Relaxed point defects in AlCdSSb (Pna21)

Each is one defect in a periodic cell, named by the atoms that it adds and removes. Nearby atoms may have rearranged, and its site needn't be the most stable one. Unless it was free, the lattice is the bulk crystal's, which may come from another functional.

One S vacancy (Al16Cd16S15Sb16), relaxed in r2SCAN:
63
Lattice="-7.5071 -8.4257 6.8183 0 -16.8514 13.6365 15.0141 16.8514 0" pbc="T T T"
S 4.271 3.357 2.448
S 11.719 11.755 2.459
Cd 3.155 1.126 3.35
Cd 10.521 9.514 3.373
Al -0.41 -0.611 3.544
Al 7.041 7.515 3.514
S 3.274 -3.261 5.841
S 10.81 5.148 5.83
S -0.455 -0.884 5.894
S 7.048 7.573 5.862
Sb -0.838 -5.345 6.034
Sb 2.874 1.179 6.098
Sb 6.682 3.095 6.12
Sb -4.603 -7.27 6.174
Cd 0.722 -3.134 6.725
Cd 4.485 -1.032 6.71
Cd 8.265 5.322 6.733
Cd 12.027 7.349 6.7
Al 0.435 -7.477 6.891
Al -3.292 -5.114 6.92
Al 7.95 0.943 6.945
Al 4.197 3.308 6.926
S 0.441 -7.478 9.244
S 11.698 3.353 9.21
S 4.222 -5.109 9.262
S 7.95 0.856 9.28
Sb -6.686 -11.263 9.491
Sb -2.881 -9.548 9.471
Sb 0.838 -3.026 9.494
Sb 4.586 -1.113 9.485
Cd 2.999 -7.287 10.091
Cd 10.508 1.106 10.097
Cd 6.808 3.269 10.083
Cd -0.701 -5.238 10.165
Al -4.217 -11.644 10.306
Al -0.409 -9.348 10.325
Al 3.324 -3.273 10.292
Al 7.073 -1.063 10.313
S 3.3 -11.693 12.674
S -0.447 -9.337 12.678
Sb 6.666 -5.387 12.697
S 10.831 -3.255 12.681
S 7.061 -0.935 12.662
Sb -4.606 -15.671 12.865
Sb -0.899 -13.675 12.892
Sb 2.892 -7.273 12.869
Cd 4.502 -9.445 13.525
Cd 8.238 -3.22 13.487
Cd 0.769 -11.544 13.628
Cd 11.994 -1.004 13.554
Al 0.387 -15.793 13.689
Al 4.213 -5.156 13.665
Al -3.373 -13.542 13.778
Al 7.894 -7.433 13.779
S 7.958 -7.467 16.119
Sb -6.64 -19.897 16.268
Sb -2.883 -17.904 16.32
Sb 4.572 -9.531 16.295
Sb 0.78 -11.766 16.39
Cd -0.132 -14.6 16.765
Cd 6.749 -5.226 16.927
Al -4.163 -20.065 17.144
Al 3.29 -11.661 17.142
